Relaxed point defects in Bi2SO6 (C2/c)

Each is one defect in a periodic cell, named by the atoms that it adds and removes. Nearby atoms may have rearranged, and its site needn't be the most stable one. Unless it was free, the lattice is the bulk crystal's, which may come from another functional.

O in place of one Bi atom (Bi19O61S10, charge -4, atomic moments summing to 0.9 μB), loosely relaxed in r2SCAN:
90
Lattice="-7.113 6.3447 -0.0124 -4.7533 -6.3447 -7.8554 -2.3596 -8.4596 7.843" pbc="T T T"
O -5.07 -5.303 -7.102
O -8.607 -2.235 -6.889
O -6.567 -3.773 -6.051
S -5.307 -4.52 -5.894
O -11.349 -1.786 -5.423
O -9.247 -4.161 -4.901
O -5.446 -5.425 -4.728
Bi -8.188 -2.146 -4.689
O -9.148 -0.071 -4.661
Bi -8.141 -6.306 -4.616
Bi -10.929 -4.255 -3.318
Bi -3.765 -2.155 -3.256
Bi -10.858 -0.083 -3.325
O -6.363 -7.383 -3.162
O -6.362 1.004 -3.186
O -9.872 -6.376 -3.111
O -6.182 -3.262 -3.126
O -2.846 -4.336 -2.982
O -9.816 -2.33 -2.932
O -7.749 3.519 -2.364
O -7.71 -9.147 -2.282
O -7.74 -4.798 -2.168
O -7.692 -0.74 -2.2
S -6.58 -12.485 -2.054
S -6.565 -8.273 -2.003
S -6.57 0.18 -1.978
O -12.417 -6.852 -1.946
S -6.488 -4.068 -1.934
O -5.328 -9.036 -1.765
O -5.32 -0.547 -1.671
O -5.356 -4.967 -1.641
O -10.231 -8.557 -1.177
O -10.462 -4.42 -1.134
O -10.29 -0.202 -0.974
O -6.796 -11.651 -0.872
O -3.194 -2.2 -0.944
O -6.826 -7.447 -0.805
O -6.665 -3.152 -0.782
O -6.875 1.072 -0.848
Bi -9.426 -10.507 -0.667
Bi -2.2 -4.237 -0.714
Bi -9.288 -2.192 -0.707
Bi -2.131 0.029 -0.62
Bi -9.48 -6.381 -0.492
Bi -4.886 -6.451 0.617
Bi -4.936 2.172 0.637
Bi -11.989 -4.385 0.676
Bi -4.872 -2.131 0.667
O -7.566 -9.563 0.754
O -11.363 -6.589 0.828
O -7.268 -5.303 0.813
O -7.405 -1.069 0.755
O -7.568 3.117 0.774
O -3.869 -4.172 0.852
O -10.942 -2.099 0.923
O -3.902 0.117 0.982
O -9.951 -5.071 1.298
O -1.771 -1.406 1.633
O -8.966 0.556 1.572
O -8.928 -7.835 1.688
O -8.434 -3.383 1.751
S -7.751 -8.711 1.934
S -7.749 -0.207 1.903
S -7.45 -4.432 1.989
S -0.726 -2.39 1.977
O -6.545 -12.063 2.233
O -6.535 -7.93 2.192
O -6.603 0.665 2.193
O -6.149 -3.769 2.286
O -4.55 -10.458 3.024
O -4.439 -6.377 2.951
O -4.358 -1.961 2.957
O -8.028 -9.559 3.104
Bi -10.59 -6.507 3.086
O -1.239 -3.266 3.051
O -8.016 -1.038 3.088
O -7.808 -5.269 3.151
Bi -3.507 -4.271 3.25
Bi -3.4 -8.539 3.293
Bi -6.141 -6.384 4.615
O -1.764 -5.265 4.605
Bi -6.14 -2.014 4.621
O -8.662 -3.181 4.708
O -5.034 -8.584 4.905
O -5.117 -4.443 4.905
O -2.972 -7.055 5.615
S -8.978 -4.059 5.862
O -7.771 -4.857 6.181
O -5.637 -6.47 6.862
O -9.352 -3.238 7.002

O in place of one S atom (Bi20O61S9, charge +2, atomic moments summing to 1.8 μB), loosely relaxed in r2SCAN:
90
Lattice="-7.113 6.3447 -0.0124 -4.7533 -6.3447 -7.8554 -2.3596 -8.4596 7.843" pbc="T T T"
O -9.056 -2.096 -7.06
O -4.953 -5.357 -7.022
O -7.773 -2.206 -6.662
O -5.179 -4.483 -5.862
O -11.262 -1.474 -5.573
O -9.115 -4.115 -4.916
O -9.169 0.114 -4.889
O -5.546 -5.297 -4.761
O -12.649 -3.23 -4.706
Bi -8.1 -6.393 -4.616
Bi -8.131 -2.067 -4.285
Bi -3.786 -6.208 -3.319
Bi -10.833 -4.255 -3.282
Bi -3.741 -2.128 -3.264
O -6.239 -7.373 -3.169
O -6.369 -3.156 -3.167
O -6.206 1.053 -3.146
O -9.802 -6.445 -3.002
O -9.792 -2.262 -2.88
O -9.778 2.037 -2.94
O -7.666 -9.064 -2.301
O -7.707 -0.606 -2.267
O -7.732 -4.893 -2.243
O -7.705 3.647 -2.23
S -6.523 -12.49 -1.964
S -6.467 -8.222 -1.987
S -6.571 -4.032 -1.972
S -6.484 0.185 -1.988
O -5.328 -4.791 -1.751
O -5.295 -9.055 -1.704
O -5.32 -0.656 -1.69
O -12.445 -6.947 -1.609
O -10.265 -8.543 -1.022
O -3.226 -2.223 -0.963
Bi -9.039 -10.362 -0.945
O -10.359 -4.345 -0.949
O -10.348 -0.065 -0.906
O -6.828 -11.596 -0.814
O -6.775 -7.385 -0.819
O -6.832 -3.175 -0.808
O -6.765 1.039 -0.805
Bi -9.28 -6.321 -0.674
Bi -2.169 -4.22 -0.652
Bi -2.181 -0.029 -0.661
Bi -9.349 -2.083 -0.587
Bi -5 1.914 0.631
Bi -4.942 -10.589 0.66
Bi -12.188 -8.206 0.705
Bi -4.924 -6.398 0.683
Bi -4.94 -2.201 0.662
O -7.431 -9.547 0.761
O -7.449 -5.318 0.785
O -7.428 -1.085 0.784
O -7.321 3.125 0.813
O -10.985 -6.262 0.948
O -3.876 -4.174 0.949
O -3.924 -8.419 0.979
O -3.894 0.005 0.957
O -8.876 -7.849 1.669
O -8.901 -3.636 1.695
O -1.772 -1.618 1.676
O -8.861 0.613 1.682
S -7.716 -8.705 1.96
S -7.703 -4.46 1.961
S -7.679 -0.226 1.955
S -7.646 3.987 1.98
O -6.503 -3.644 2.234
O -6.468 0.585 2.223
O -6.297 -12.311 2.286
O -6.503 -7.933 2.288
O -4.356 -6.28 2.945
O -4.41 -2.031 2.936
O -11.528 -4.199 2.951
O -8.018 -9.614 3.089
O -7.959 -5.321 3.139
O -7.936 -1.073 3.136
Bi -3.295 -4.302 3.185
Bi -10.433 -6.338 3.276
Bi -10.474 -2.176 3.285
Bi -6.099 -2.072 4.525
Bi -6.088 -6.337 4.601
O -8.601 -3.141 4.71
O -8.574 1.04 4.709
O -4.996 -4.338 4.811
O -5.034 -8.613 4.896
O -2.95 -6.973 5.599
S -8.851 -4.011 5.883
O -7.672 -4.864 6.122
O -5.638 -6.549 6.879
O -9.092 -3.153 7.068

O in place of one S atom (Bi20O61S9, charge -2), loosely relaxed in r2SCAN:
90
Lattice="-7.113 6.3447 -0.0124 -4.7533 -6.3447 -7.8554 -2.3596 -8.4596 7.843" pbc="T T T"
O -4.989 -5.307 -6.938
O -8.814 -1.748 -6.935
O -7.386 -3.666 -6.503
O -5.131 -4.479 -5.809
O -11.243 -1.517 -5.55
O -9.175 0.216 -4.923
O -9.259 -4.2 -4.785
Bi -8.064 -2.324 -4.814
O -5.62 -9.54 -4.701
O -5.392 -5.318 -4.669
Bi -8.064 -6.364 -4.599
Bi -10.798 0.064 -3.396
Bi -3.731 -2.155 -3.272
Bi -10.895 -4.201 -3.227
O -6.302 -3.176 -3.202
O -6.202 -7.345 -3.145
O -6.266 1.046 -3.15
O -9.734 -6.456 -2.992
O -9.867 -2.267 -2.924
O -9.765 2.067 -2.911
O -7.732 -8.998 -2.326
O -7.679 -4.893 -2.271
O -7.763 -0.588 -2.236
O -7.679 3.677 -2.209
S -6.617 -12.44 -1.98
S -6.518 -8.24 -2.005
S -6.525 -4.017 -2.008
S -6.552 0.207 -1.959
O -5.363 -9.108 -1.718
O -12.457 -6.789 -1.716
O -5.3 -4.777 -1.705
O -5.374 -0.639 -1.685
O -10.356 -8.42 -1.005
O -10.329 -4.343 -0.977
O -6.827 -3.144 -0.855
O -3.208 -2.18 -0.934
O -10.313 -0.06 -0.886
O -6.958 -11.61 -0.813
O -6.754 -7.403 -0.806
O -6.786 1.09 -0.806
Bi -9.259 -6.349 -0.699
Bi -9.295 -2.082 -0.735
Bi -2.167 0.008 -0.65
Bi -9.269 2.125 -0.626
Bi -9.42 -10.689 -0.443
Bi -12.1 -8.255 0.648
Bi -4.88 -6.388 0.624
Bi -4.933 -2.127 0.641
Bi -12.028 -4.269 0.658
Bi -4.74 2.065 0.727
O -7.576 -9.597 0.754
O -7.405 -5.3 0.781
O -7.448 -1.078 0.788
O -7.418 3.189 0.806
O -3.898 -4.141 0.934
O -3.885 0.023 0.927
O -3.901 -8.413 0.951
O -10.86 -6.15 0.966
O -8.901 -7.849 1.715
O -8.882 -3.626 1.668
O -1.757 -1.484 1.718
O -8.878 0.643 1.656
S -7.749 -8.732 1.949
S -7.679 -4.429 1.938
S -7.71 -0.212 1.956
S -7.683 4.024 1.987
O -6.509 -7.987 2.197
O -6.495 -3.598 2.21
O -6.203 -12.207 2.301
O -6.505 0.569 2.259
O -4.43 -10.502 2.94
O -4.361 -6.303 2.945
O -4.384 -1.978 2.927
O -8.014 -9.62 3.1
O -7.932 -5.286 3.119
O -8.027 -1.063 3.122
Bi -3.363 -8.477 3.267
Bi -10.447 -6.34 3.269
Bi -3.394 -4.234 3.265
Bi -6.117 -6.31 4.536
Bi -6.051 -2.084 4.629
O -1.677 -5.234 4.693
O -8.589 -3.116 4.713
O -5.099 -4.329 4.769
O -5.026 -8.633 4.892
O -2.966 -7.034 5.597
S -8.832 -3.977 5.889
O -7.641 -4.811 6.128
O -5.616 -6.512 6.729
O -9.068 -3.112 7.067

O in place of one S atom (Bi20O61S9, charge -4), loosely relaxed in r2SCAN:
90
Lattice="-7.113 6.3447 -0.0124 -4.7533 -6.3447 -7.8554 -2.3596 -8.4596 7.843" pbc="T T T"
O -5.232 -5.69 -7.031
O -8.952 -1.74 -6.959
O -7.429 -3.551 -6.519
O -5.396 -4.85 -5.888
O -11.324 -1.548 -5.508
Bi -8.09 -2.258 -4.859
O -9.306 0.148 -4.94
O -9.253 -4.117 -4.768
O -5.664 -5.632 -4.73
O -12.715 -3.302 -4.689
Bi -8.001 -6.363 -4.625
Bi -3.639 -2.18 -3.464
Bi -3.824 -6.335 -3.39
O -6.137 -3.22 -3.255
Bi -10.867 -4.191 -3.183
O -6.212 1.019 -3.155
O -6.293 -7.452 -3.129
O -9.781 -6.459 -2.967
O -9.947 -2.202 -2.9
O -2.721 -4.327 -2.831
O -7.674 -4.807 -2.334
O -7.785 -9.074 -2.214
O -7.696 -0.622 -2.243
O -7.719 3.655 -2.243
S -6.459 -4.022 -2.059
S -6.509 0.206 -1.96
S -6.6 -12.449 -1.887
S -6.566 -8.302 -1.943
O -5.402 -9.147 -1.668
O -12.453 -6.845 -1.698
O -5.316 -4.891 -1.729
O -5.323 -0.614 -1.627
O -10.415 -8.462 -0.974
O -10.24 -4.308 -1
O -6.702 -3.13 -0.909
O -3.224 -2.254 -0.91
O -10.326 -0.043 -0.913
O -6.785 -7.417 -0.785
O -6.791 1.106 -0.827
O -6.896 -11.69 -0.663
Bi -9.275 -6.323 -0.713
Bi -9.326 -2.068 -0.696
Bi -2.168 0.048 -0.668
Bi -9.28 2.114 -0.658
Bi -9.469 -10.606 -0.51
Bi -12.263 -8.263 0.635
Bi -4.903 -6.327 0.604
Bi -4.882 -2.136 0.582
O -7.464 -5.26 0.718
Bi -4.748 2.105 0.719
O -7.512 -9.617 0.759
O -7.38 -1.075 0.8
O -7.407 3.159 0.823
Bi -4.945 -10.673 0.905
O -10.841 -6.17 0.881
O -3.906 -4.162 0.935
O -3.842 -8.262 0.967
O -3.819 0.066 0.955
O -8.833 -3.504 1.609
O -8.962 -7.979 1.724
O -8.84 0.583 1.715
O -1.858 -1.655 1.774
S -7.734 -8.744 1.936
S -7.713 -4.408 1.903
S -7.606 -0.185 1.953
S -7.722 3.942 2.02
O -6.555 -7.902 2.156
O -6.479 -3.658 2.209
O -6.431 0.664 2.166
O -5.664 -12.01 2.559
O -4.457 -6.177 2.893
O -8.048 -5.276 3.039
O -11.268 -3.854 2.978
O -4.384 -2.031 2.976
O -7.899 -9.645 3.104
Bi -10.701 -6.353 3.211
O -7.79 -1.001 3.173
Bi -3.282 -8.257 3.264
Bi -3.439 -4.187 3.289
Bi -6.145 -6.361 4.515
Bi -6.048 -2.092 4.623
O -5.041 -8.402 4.72
O -8.635 -3.119 4.68
O -1.691 -5.213 4.813
O -5.071 -4.343 4.837
O -2.974 -7.013 5.682
S -8.874 -3.997 5.839
O -7.681 -4.819 6.083
O -5.63 -6.465 6.737
O -9.111 -3.144 7.025

O in place of one S atom (Bi20O61S9, charge -6), loosely relaxed in r2SCAN:
90
Lattice="-7.113 6.3447 -0.0124 -4.7533 -6.3447 -7.8554 -2.3596 -8.4596 7.843" pbc="T T T"
O -8.765 -1.953 -6.875
O -7.415 -4.049 -6.093
O -11.266 -1.473 -5.571
O -9.295 0.079 -4.915
Bi -7.428 -5.836 -4.818
O -9.513 -3.936 -4.761
O -5.631 -9.484 -4.68
Bi -8.226 -2.194 -4.665
O -5.459 -5.411 -4.538
Bi -3.913 -6.228 -3.367
Bi -3.619 -2.149 -3.315
Bi -10.921 -4.224 -3.122
O -6.212 -3.109 -3.128
O -6.169 0.994 -3.141
O -6.215 -7.446 -3.022
O -9.941 -6.382 -2.884
O -9.887 -2.258 -2.81
O -9.795 1.98 -2.761
O -7.663 -4.843 -2.369
O -7.62 3.473 -2.344
O -7.815 -8.995 -2.175
O -7.712 -0.583 -2.22
S -6.527 -3.97 -1.982
S -6.559 -8.275 -1.865
S -6.489 0.192 -1.945
O -12.531 -6.738 -1.669
O -5.456 -9.186 -1.555
O -5.341 -4.772 -1.62
O -5.334 -0.676 -1.634
O -7.106 -11.485 -1.058
O -10.457 -8.536 -1.031
O -10.218 -4.318 -0.951
O -3.147 -2.282 -0.896
O -3.25 -6.347 -0.779
O -6.9 -3.153 -0.824
O -6.719 1.092 -0.807
Bi -9.432 -10.468 -0.712
O -6.797 -7.394 -0.709
Bi -9.355 -6.323 -0.724
Bi -2.128 0.118 -0.742
Bi -9.417 -2.119 -0.621
Bi -9.261 2.044 -0.606
O -7.365 -13.847 0.153
Bi -4.801 -2.036 0.642
Bi -12.289 -8.398 0.673
Bi -4.928 -6.291 0.667
O -7.606 -5.28 0.74
O -7.493 -9.611 0.79
O -7.375 -1.07 0.776
O -3.784 -0.013 0.822
Bi -4.673 2.115 0.804
Bi -5.434 -11.174 0.897
O -10.965 -6.375 0.883
O -7.363 3.139 0.861
O -3.936 -8.224 1.015
O -3.837 -4.12 0.977
O -6.762 -12.959 1.129
O -8.887 -3.493 1.682
O -1.739 -1.492 1.66
O -8.83 0.58 1.718
O -8.978 -8.026 1.765
S -7.789 -4.441 1.938
S -7.611 -0.21 1.942
S -7.729 -8.751 1.98
S -7.678 4.017 1.983
O -6.587 -7.861 2.201
O -6.529 -3.745 2.23
O -6.436 0.616 2.208
O -5.679 -12.078 2.837
O -4.48 -6.113 2.919
O -4.437 -2.113 2.929
O -7.85 -9.67 3.13
O -8.132 -5.316 3.066
O -7.829 -1.08 3.125
Bi -3.32 -8.359 3.197
Bi -3.442 -4.12 3.248
O -11.289 -3.947 3.15
Bi -10.695 -6.357 3.291
Bi -6.123 -6.339 4.531
Bi -6.025 -1.984 4.501
O -1.577 -5.261 4.559
O -8.629 -3.16 4.68
O -5.112 -8.37 4.758
O -5.033 -4.318 4.91
O -2.97 -6.99 5.395
S -1.891 -6.061 5.749
S -8.849 -4.098 5.794
O -7.608 -4.849 6.052
O -5.546 -6.393 6.766
O -9.175 -3.332 6.998

O in place of one S atom (Bi20O61S9, charge -8), loosely relaxed in r2SCAN:
90
Lattice="-7.113 6.3447 -0.0124 -4.7533 -6.3447 -7.8554 -2.3596 -8.4596 7.843" pbc="T T T"
O -9.162 -2.134 -6.981
O -7.459 -4.123 -6.239
O -11.345 -1.395 -5.551
Bi -7.874 -2.112 -5.099
O -9.211 0.055 -5.003
Bi -7.546 -5.832 -4.771
O -9.393 -4.146 -4.702
O -12.611 -3.227 -4.683
O -5.532 -5.404 -4.502
Bi -3.921 -6.264 -3.426
Bi -3.562 -2.178 -3.336
O -6.115 -3.064 -3.175
O -6.148 -7.527 -3.064
Bi -10.877 -4.27 -3.138
O -6.18 1.035 -3.133
O -9.898 -6.497 -2.81
O -9.719 1.928 -2.763
O -10.215 -2.214 -2.705
O -7.601 -4.799 -2.429
O -7.723 3.55 -2.407
O -7.715 -0.595 -2.297
O -7.864 -8.894 -2.125
S -6.703 -12.384 -2.025
S -6.472 -3.925 -2.041
S -6.522 0.19 -1.971
S -6.548 -8.283 -1.867
O -12.602 -6.756 -1.586
O -5.295 -4.729 -1.646
O -5.361 -0.65 -1.633
O -5.539 -9.269 -1.518
O -7.154 -11.468 -0.986
O -10.457 -8.532 -0.859
O -10.17 -4.375 -0.947
O -6.878 -3.11 -0.896
O -3.186 -2.286 -0.912
O -6.694 -7.306 -0.763
O -3.234 -6.294 -0.819
O -6.818 1.075 -0.828
Bi -9.315 -6.401 -0.685
Bi -9.468 -2.148 -0.681
Bi -2.213 0.102 -0.732
Bi -9.277 2.069 -0.622
Bi -9.51 -10.457 -0.171
O -7.464 -13.865 0.236
Bi -12.397 -8.353 0.63
Bi -4.898 -6.241 0.66
O -7.554 -5.247 0.727
Bi -4.842 -2.09 0.667
O -7.162 -9.405 0.846
O -7.355 -1.103 0.801
Bi -4.844 1.985 0.842
Bi -5.303 -11.133 0.93
O -3.933 -8.196 0.929
O -10.915 -6.397 0.904
O -3.827 -0.114 0.88
O -7.289 3.161 0.862
O -3.836 -4.117 1.012
O -6.768 -12.951 1.155
O -8.91 -3.514 1.662
O -1.807 -1.65 1.725
O -8.854 0.521 1.712
O -8.733 -7.861 1.788
S -7.776 -4.411 1.917
S -7.49 -8.584 2.02
S -7.642 -0.266 1.969
S -7.668 3.985 2.01
O -6.543 -3.666 2.194
O -6.389 -7.661 2.299
O -6.487 0.581 2.264
O -5.618 -12.15 2.843
O -4.318 -10.186 2.924
O -4.379 -6.125 2.92
O -4.495 -2.11 2.952
O -8.076 -5.282 3.06
O -7.861 -1.128 3.146
O -7.631 -9.506 3.171
Bi -3.367 -8.301 3.153
Bi -10.668 -6.449 3.251
Bi -3.427 -4.116 3.283
Bi -6.102 -6.253 4.584
O -1.602 -5.27 4.628
O -8.697 -3.126 4.62
Bi -6.008 -2.112 4.592
O -5.083 -4.263 4.716
O -5.049 -8.441 4.777
O -3.033 -6.963 5.453
S -8.911 -4.068 5.726
O -7.699 -4.862 5.948
O -5.751 -6.575 6.763
O -9.199 -3.309 6.941

O in place of one S atom (Bi20O61S9, charge +3, atomic moments summing to 0.9 μB), loosely relaxed in r2SCAN:
90
Lattice="-7.113 6.3447 -0.0124 -4.7533 -6.3447 -7.8554 -2.3596 -8.4596 7.843" pbc="T T T"
O -9.055 -2.091 -7.057
O -4.969 -5.372 -7.031
O -7.758 -2.184 -6.628
O -5.176 -4.502 -5.866
O -11.271 -1.466 -5.572
O -9.143 -4.066 -4.914
O -9.134 0.071 -4.879
O -5.552 -5.311 -4.766
O -12.644 -3.235 -4.701
Bi -8.095 -6.41 -4.626
Bi -8.14 -2.046 -4.313
Bi -3.796 -6.201 -3.31
Bi -10.824 -4.247 -3.284
Bi -3.73 -2.129 -3.252
O -6.264 -7.379 -3.169
O -6.393 -3.145 -3.202
O -6.189 1.055 -3.151
O -9.82 -6.435 -3.009
O -9.76 -2.262 -2.886
O -9.783 2.039 -2.942
O -7.675 -9.078 -2.278
O -7.74 -4.895 -2.261
O -7.702 -0.608 -2.297
O -7.698 3.649 -2.239
S -6.539 -12.483 -1.961
S -6.475 -8.229 -1.982
S -6.589 -4.022 -1.998
S -6.479 0.183 -1.999
O -5.333 -4.761 -1.78
O -5.293 -9.053 -1.712
O -5.318 -0.661 -1.696
O -12.458 -6.918 -1.578
O -10.271 -8.538 -1
O -3.223 -2.222 -0.975
Bi -9.057 -10.368 -0.906
O -10.36 -4.344 -0.947
O -10.356 -0.058 -0.909
O -6.883 -11.58 -0.82
O -6.774 -7.39 -0.811
O -6.851 -3.159 -0.837
O -6.775 1.029 -0.815
Bi -9.279 -6.318 -0.667
Bi -9.274 2.127 -0.662
Bi -9.338 -2.08 -0.579
Bi -2.174 -0.025 -0.647
Bi -5.003 1.943 0.619
Bi -12.185 -8.231 0.701
Bi -4.926 -6.401 0.69
Bi -12.047 -4.252 0.653
Bi -4.94 -2.204 0.659
O -7.438 -9.565 0.765
O -7.447 -5.314 0.775
O -7.417 -1.085 0.796
O -7.318 3.124 0.816
O -3.869 -4.177 0.945
O -3.893 0.015 0.95
O -3.929 -8.428 0.979
O -10.969 -6.26 0.957
O -8.876 -7.843 1.649
O -8.895 -3.626 1.682
O -1.782 -1.631 1.68
O -8.857 0.604 1.696
S -7.734 -8.711 1.957
S -7.705 -4.459 1.956
S -7.665 -0.221 1.966
S -7.647 3.987 1.983
O -6.5 -3.655 2.241
O -6.461 0.602 2.226
O -6.279 -12.355 2.277
O -6.514 -7.964 2.303
O -4.357 -6.282 2.944
O -11.52 -4.207 2.95
O -4.416 -2.026 2.936
O -8.069 -9.619 3.086
O -7.978 -5.326 3.126
Bi -3.281 -4.311 3.186
O -7.907 -1.067 3.153
Bi -10.417 -6.331 3.28
Bi -10.466 -2.181 3.29
Bi -6.097 -2.065 4.521
Bi -6.076 -6.339 4.615
O -8.587 -3.139 4.713
O -8.572 1.05 4.715
O -5.031 -8.613 4.896
O -4.954 -4.36 4.853
O -2.949 -6.979 5.585
S -8.843 -4.014 5.881
O -7.667 -4.869 6.124
O -5.614 -6.527 6.886
O -9.086 -3.156 7.069

O in place of one S atom (Bi20O61S9, charge +1, atomic moments summing to 0.9 μB), loosely relaxed in r2SCAN:
90
Lattice="-7.113 6.3447 -0.0124 -4.7533 -6.3447 -7.8554 -2.3596 -8.4596 7.843" pbc="T T T"
O -5.049 -5.349 -7.033
O -9.048 -2.103 -7.049
O -7.709 -2.203 -6.639
O -5.216 -4.482 -5.869
O -11.267 -1.456 -5.587
O -9.129 -4.12 -4.92
O -9.157 0.079 -4.87
O -5.558 -5.308 -4.755
O -12.64 -3.217 -4.704
Bi -8.083 -6.386 -4.629
Bi -8.131 -2.081 -4.322
Bi -3.798 -6.205 -3.331
Bi -10.815 -4.256 -3.286
Bi -3.736 -2.126 -3.261
O -6.241 -7.377 -3.159
O -6.352 -3.156 -3.171
O -6.225 1.038 -3.158
O -9.804 -6.45 -3.006
O -9.804 -2.25 -2.903
O -9.781 2.025 -2.94
O -7.667 -9.065 -2.28
O -7.714 -0.637 -2.291
O -7.727 -4.886 -2.243
O -7.71 3.657 -2.213
S -6.515 -12.48 -1.97
S -6.465 -8.229 -1.977
S -6.563 -4.028 -1.977
S -6.509 0.18 -1.993
O -5.289 -9.059 -1.702
O -5.327 -4.795 -1.744
O -5.334 -0.649 -1.689
O -12.429 -6.927 -1.629
O -10.288 -8.552 -1.016
O -3.249 -2.241 -0.973
Bi -9.084 -10.389 -0.901
O -10.352 -4.352 -0.947
O -10.352 -0.08 -0.911
O -6.817 -11.592 -0.818
O -6.756 -7.385 -0.806
O -6.816 -3.17 -0.81
O -6.825 1.029 -0.828
Bi -9.278 -6.325 -0.66
Bi -2.178 -4.22 -0.65
Bi -9.342 -2.097 -0.607
Bi -2.165 0.003 -0.631
Bi -5.003 1.962 0.626
Bi -12.185 -8.256 0.709
Bi -4.919 -6.379 0.682
Bi -12.043 -4.263 0.665
Bi -4.919 -2.163 0.658
O -7.43 -9.548 0.755
O -7.463 -5.313 0.777
O -7.453 -1.094 0.786
O -7.336 3.139 0.812
O -3.91 -8.398 0.977
O -10.944 -6.232 0.966
O -3.884 -4.153 0.957
O -3.838 0.015 0.959
O -8.865 -7.843 1.669
O -8.902 -3.624 1.69
O -1.78 -1.608 1.686
O -8.867 0.613 1.69
S -7.71 -8.707 1.952
S -7.711 -4.456 1.957
S -7.69 -0.234 1.961
S -7.652 3.997 1.977
O -6.288 -12.355 2.248
O -6.507 -3.651 2.233
O -6.476 0.565 2.234
O -6.495 -7.936 2.273
O -4.359 -6.28 2.962
O -11.518 -4.194 2.955
O -4.397 -2.029 2.955
O -8.005 -9.614 3.087
O -7.976 -5.323 3.126
O -7.955 -1.085 3.138
Bi -3.309 -4.285 3.184
Bi -10.424 -6.349 3.264
Bi -10.47 -2.17 3.286
Bi -6.096 -2.079 4.541
Bi -6.08 -6.345 4.615
O -8.596 -3.15 4.718
O -8.58 1.052 4.699
O -5.001 -4.337 4.813
O -5.052 -8.592 4.879
O -2.934 -6.977 5.598
S -8.844 -4.019 5.89
O -7.676 -4.887 6.119
O -5.586 -6.512 6.883
O -9.056 -3.16 7.078

O in place of one S atom (Bi20O61S9, charge -1, atomic moments summing to 0.9 μB), loosely relaxed in r2SCAN:
90
Lattice="-7.113 6.3447 -0.0124 -4.7533 -6.3447 -7.8554 -2.3596 -8.4596 7.843" pbc="T T T"
O -4.897 -5.321 -6.962
O -8.717 -1.889 -6.925
O -7.353 -3.469 -6.503
O -5.135 -4.484 -5.829
O -11.224 -1.539 -5.557
O -9.186 0.188 -4.899
O -9.226 -4.176 -4.794
O -5.423 -5.317 -4.705
O -12.72 -3.208 -4.714
Bi -8.072 -6.378 -4.598
Bi -8.114 -2.228 -4.626
Bi -10.833 0.083 -3.365
Bi -3.755 -2.147 -3.279
Bi -10.879 -4.213 -3.244
O -6.345 -3.178 -3.203
O -6.273 1.06 -3.151
O -6.211 -7.36 -3.144
O -9.763 -6.456 -2.978
O -9.838 -2.264 -2.924
O -9.763 2.057 -2.925
O -7.726 -9.013 -2.297
O -7.698 -4.894 -2.24
O -7.749 -0.587 -2.231
O -7.685 3.666 -2.221
S -6.606 -12.464 -1.976
S -6.51 -8.243 -1.991
S -6.539 -4.02 -1.997
S -6.538 0.214 -1.961
O -5.351 -9.106 -1.711
O -12.465 -6.833 -1.679
O -5.302 -4.775 -1.732
O -5.355 -0.629 -1.699
O -10.344 -8.468 -1.025
O -10.348 -4.353 -0.959
O -3.204 -2.177 -0.94
O -10.325 -0.071 -0.894
O -6.957 -11.613 -0.82
O -6.751 -7.397 -0.802
O -6.807 -3.142 -0.842
O -6.768 1.089 -0.799
Bi -9.271 -6.334 -0.694
Bi -9.309 -2.088 -0.696
Bi -2.171 -0.001 -0.679
Bi -9.348 -10.558 -0.617
Bi -2.159 -4.207 -0.613
Bi -4.899 -6.385 0.636
Bi -12.064 -4.285 0.642
Bi -4.915 -2.129 0.645
O -7.553 -9.573 0.748
Bi -12.093 -8.315 0.681
Bi -4.751 2.094 0.696
O -7.417 -5.298 0.779
O -7.46 -1.073 0.78
O -7.412 3.177 0.8
O -10.957 -6.235 0.935
O -3.891 -4.127 0.939
O -3.912 -8.408 0.952
O -3.849 0.06 0.951
O -8.914 -7.851 1.704
O -8.899 -3.638 1.673
O -1.744 -1.491 1.72
O -8.877 0.65 1.662
S -7.75 -8.718 1.947
S -7.686 -4.431 1.941
S -7.708 -0.208 1.953
S -7.673 4.014 1.984
O -6.519 -7.959 2.207
O -6.505 -3.589 2.207
O -6.497 0.571 2.247
O -6.273 -12.171 2.32
O -4.448 -10.515 2.929
O -4.388 -1.983 2.935
O -4.362 -6.301 2.95
O -8.012 -9.607 3.1
O -7.929 -5.288 3.123
O -8.02 -1.062 3.12
Bi -3.375 -4.253 3.245
Bi -10.481 -2.147 3.242
Bi -10.46 -6.346 3.273
Bi -6.115 -6.312 4.558
Bi -6.074 -2.082 4.58
O -1.636 -5.26 4.701
O -8.596 -3.123 4.704
O -5.08 -4.325 4.795
O -5.034 -8.639 4.881
O -2.965 -7.04 5.585
S -8.839 -3.986 5.879
O -7.646 -4.817 6.126
O -5.601 -6.506 6.748
O -9.077 -3.122 7.058
